Relaxed structures: BaNiSi

Films of BaNiSi with (001) faces were cut to different thicknesses. Each has the bulk's composition, and bare surfaces. Indices refer to the conventional cell of the ordered crystal (Cmce). The in-plane lattice was held at the bulk's, and all atoms relaxed.

BaNiSi (Cmce), relaxed in PBEsol:
{"group": "Cmce", "cell": {"a": 9.972, "b": 7.513, "c": 7.505}, "sites": [["Ba", "8d", 0.1905, 0, 0], ["Ni", "8f", 0, 0.1192, 0.3808], ["Si", "8f", 0, 0.1737, 0.6742]]}

BaNiSi (Cmce), relaxed in r2SCAN+rVV10:
{"group": "Cmce", "cell": {"a": 10.145, "b": 7.531, "c": 7.521}, "sites": [["Ba", "8d", 0.1914, 0, 0], ["Ni", "8f", 0, 0.1194, 0.3802], ["Si", "8f", 0, 0.1735, 0.6738]]}

The (001) surface of BaNiSi (Cmce), 3.8 Å film, relaxed in r2SCAN:
6
Lattice="6.3634 -0.0686 0 -1.8211 6.0977 0 0 0 15.6152" pbc="T T F"
Si 3.841 5.098 6.497
Ni 0.588 0.78 7.012
Ba 3.859 1.818 7.808
Ba 0.683 4.211 7.808
Ni 3.955 5.249 8.603
Si 0.702 0.931 9.118

The (001) surface of BaNiSi (Cmce), 3.8 Å film, relaxed in PBEsol:
6
Lattice="6.2427 -0.0001 0 -1.7219 6.0005 0 0 0 15.6152" pbc="T T F"
Si 3.827 5.08 6.483
Ni 0.595 0.79 7.015
Ba 3.817 1.828 7.808
Ba 0.704 4.173 7.808
Ni 3.925 5.21 8.6
Si 0.694 0.921 9.132

The (001) surface of BaNiSi (Cmce), 3.8 Å film, relaxed in r2SCAN+rVV10:
6
Lattice="6.3174 -0.045 0 -1.7857 6.0599 0 0 0 15.6152" pbc="T T F"
Si 3.837 5.093 6.481
Ni 0.591 0.784 7.025
Ba 3.838 1.823 7.808
Ba 0.693 4.192 7.808
Ni 3.941 5.231 8.591
Si 0.694 0.922 9.134

The (001) surface of BaNiSi (Cmce), 7.5 Å film, relaxed in r2SCAN:
12
Lattice="6.3634 -0.0686 0 -1.8211 6.0977 0 0 0 19.3677" pbc="T T F"
Si 3.861 5.125 6.539
Ni 0.581 0.771 7.082
Ba 3.784 1.824 7.509
Ba 0.71 4.141 7.509
Ni 3.965 5.262 8.728
Si 0.727 0.964 9.194
Si 2.998 3.979 10.174
Ni 1.693 2.248 10.639
Ba 4.802 1.058 11.858
Ba -0.308 4.907 11.858
Ni 2.852 3.785 12.286
Si 1.59 2.11 12.828

The (001) surface of BaNiSi (Cmce), 7.5 Å film, relaxed in PBEsol:
12
Lattice="6.2427 -0.0001 0 -1.7219 6.0005 0 0 0 19.3677" pbc="T T F"
Si 3.819 5.069 6.547
Ni 0.571 0.758 7.07
Ba 3.746 1.834 7.565
Ba 0.73 4.107 7.565
Ni 3.957 5.252 8.73
Si 0.739 0.98 9.191
Si 2.999 3.981 10.177
Ni 1.697 2.252 10.638
Ba 4.712 1.106 11.803
Ba -0.236 4.835 11.803
Ni 2.832 3.758 12.298
Si 1.559 2.069 12.821

The (001) surface of BaNiSi (Cmce), 7.5 Å film, relaxed in r2SCAN+rVV10:
12
Lattice="6.3174 -0.045 0 -1.7857 6.0599 0 0 0 19.3677" pbc="T T F"
Si 3.847 5.106 6.538
Ni 0.578 0.767 7.081
Ba 3.768 1.824 7.529
Ba 0.714 4.125 7.529
Ni 3.958 5.254 8.726
Si 0.73 0.968 9.194
Si 2.995 3.976 10.173
Ni 1.693 2.247 10.642
Ba 4.765 1.073 11.839
Ba -0.283 4.876 11.839
Ni 2.843 3.774 12.287
Si 1.581 2.099 12.83

The (001) surface of BaNiSi (Cmce), 11.3 Å film, relaxed in r2SCAN:
18
Lattice="6.3634 -0.0686 0 -1.8211 6.0977 0 0 0 23.1202" pbc="T T F"
Si 3.914 5.195 6.61
Ni 0.643 0.853 7.029
Ba 3.845 1.891 7.478
Ba 0.757 4.218 7.478
Ni 4.025 5.343 8.798
Si 0.827 1.098 9.13
Si 3.033 4.026 10.223
Ni 1.736 2.304 10.697
Ba 4.791 1.116 11.56
Ba -0.248 4.913 11.56
Ni 2.806 3.725 12.423
Si 1.51 2.004 12.898
Si 3.715 4.931 13.99
Ni 0.517 0.686 14.322
Ba 3.785 1.812 15.642
Ba 0.697 4.138 15.642
Ni 3.9 5.176 16.091
Si 0.629 0.834 16.51

The (001) surface of BaNiSi (Cmce), 11.3 Å film, relaxed in PBEsol:
18
Lattice="6.2427 -0.0001 0 -1.7219 6.0005 0 0 0 23.1202" pbc="T T F"
Si 3.871 5.138 6.62
Ni 0.629 0.835 7.03
Ba 3.796 1.892 7.545
Ba 0.772 4.17 7.545
Ni 4.01 5.322 8.803
Si 0.824 1.094 9.138
Si 3.022 4.011 10.221
Ni 1.727 2.292 10.703
Ba 4.714 1.151 11.56
Ba -0.193 4.849 11.56
Ni 2.794 3.708 12.418
Si 1.499 1.99 12.9
Si 3.697 4.907 13.982
Ni 0.511 0.678 14.318
Ba 3.749 1.83 15.575
Ba 0.725 4.108 15.575
Ni 3.892 5.166 16.09
Si 0.65 0.862 16.5

The (001) surface of BaNiSi (Cmce), 11.3 Å film, relaxed in r2SCAN+rVV10:
18
Lattice="6.3174 -0.045 0 -1.7857 6.0599 0 0 0 23.1202" pbc="T T F"
Si 3.896 5.172 6.607
Ni 0.635 0.843 7.034
Ba 3.825 1.888 7.503
Ba 0.759 4.198 7.503
Ni 4.016 5.33 8.795
Si 0.824 1.094 9.135
Si 3.027 4.018 10.221
Ni 1.732 2.298 10.7
Ba 4.755 1.132 11.56
Ba -0.224 4.883 11.56
Ni 2.8 3.716 12.42
Si 1.504 1.997 12.899
Si 3.707 4.921 13.985
Ni 0.516 0.684 14.325
Ba 3.772 1.817 15.617
Ba 0.706 4.127 15.617
Ni 3.896 5.171 16.086
Si 0.635 0.843 16.513

The (001) surface of BaNiSi (Cmce), 15.0 Å film, relaxed in r2SCAN:
24
Lattice="6.3634 -0.0686 0 -1.8211 6.0977 0 0 0 26.8728" pbc="T T F"
Si 3.822 5.073 6.617
Ni 0.56 0.743 7.014
Ba 3.799 1.817 7.509
Ba 0.698 4.152 7.509
Ni 4.007 5.319 8.793
Si 0.822 1.091 9.097
Si 3.017 4.004 10.227
Ni 1.72 2.284 10.695
Ba 4.795 1.107 11.513
Ba -0.258 4.915 11.513
Ni 2.798 3.714 12.455
Si 1.474 1.957 12.883
Si 3.746 4.972 13.99
Ni 0.527 0.699 14.418
Ba 3.834 1.832 15.36
Ba 0.703 4.19 15.36
Ni 3.992 5.298 16.178
Si 0.745 0.989 16.645
Si 3.093 4.105 17.776
Ni 1.736 2.304 18.08
Ba 4.791 1.069 19.364
Ba -0.294 4.9 19.364
Ni 2.831 3.758 19.859
Si 1.551 2.058 20.256

The (001) surface of BaNiSi (Cmce), 15.0 Å film, relaxed in PBEsol:
24
Lattice="6.2427 -0.0001 0 -1.7219 6.0005 0 0 0 26.8728" pbc="T T F"
Si 3.79 5.031 6.636
Ni 0.557 0.739 7.028
Ba 3.753 1.825 7.578
Ba 0.719 4.111 7.578
Ni 3.993 5.3 8.806
Si 0.815 1.082 9.125
Si 3.008 3.992 10.233
Ni 1.714 2.275 10.707
Ba 4.72 1.148 11.531
Ba -0.199 4.854 11.531
Ni 2.787 3.699 12.452
Si 1.467 1.947 12.89
Si 3.728 4.948 13.983
Ni 0.526 0.699 14.42
Ba 3.784 1.854 15.342
Ba 0.738 4.148 15.342
Ni 3.974 5.275 16.166
Si 0.748 0.992 16.64
Si 3.075 4.082 17.748
Ni 1.733 2.3 18.066
Ba 4.702 1.11 19.295
Ba -0.229 4.825 19.295
Ni 2.817 3.739 19.845
Si 1.53 2.031 20.237

The (001) surface of BaNiSi (Cmce), 15.0 Å film, relaxed in r2SCAN+rVV10:
24
Lattice="6.3174 -0.045 0 -1.7857 6.0599 0 0 0 26.8728" pbc="T T F"
Si 3.813 5.061 6.616
Ni 0.561 0.744 7.023
Ba 3.783 1.819 7.536
Ba 0.705 4.138 7.536
Ni 3.998 5.307 8.793
Si 0.817 1.085 9.11
Si 3.012 3.998 10.23
Ni 1.716 2.278 10.7
Ba 4.758 1.122 11.522
Ba -0.233 4.883 11.522
Ni 2.791 3.705 12.454
Si 1.469 1.95 12.885
Si 3.735 4.958 13.988
Ni 0.525 0.697 14.419
Ba 3.818 1.831 15.351
Ba 0.707 4.175 15.351
Ni 3.982 5.286 16.173
Si 0.746 0.99 16.643
Si 3.083 4.092 17.763
Ni 1.732 2.299 18.08
Ba 4.757 1.085 19.337
Ba -0.269 4.872 19.337
Ni 2.826 3.751 19.85
Si 1.547 2.053 20.256
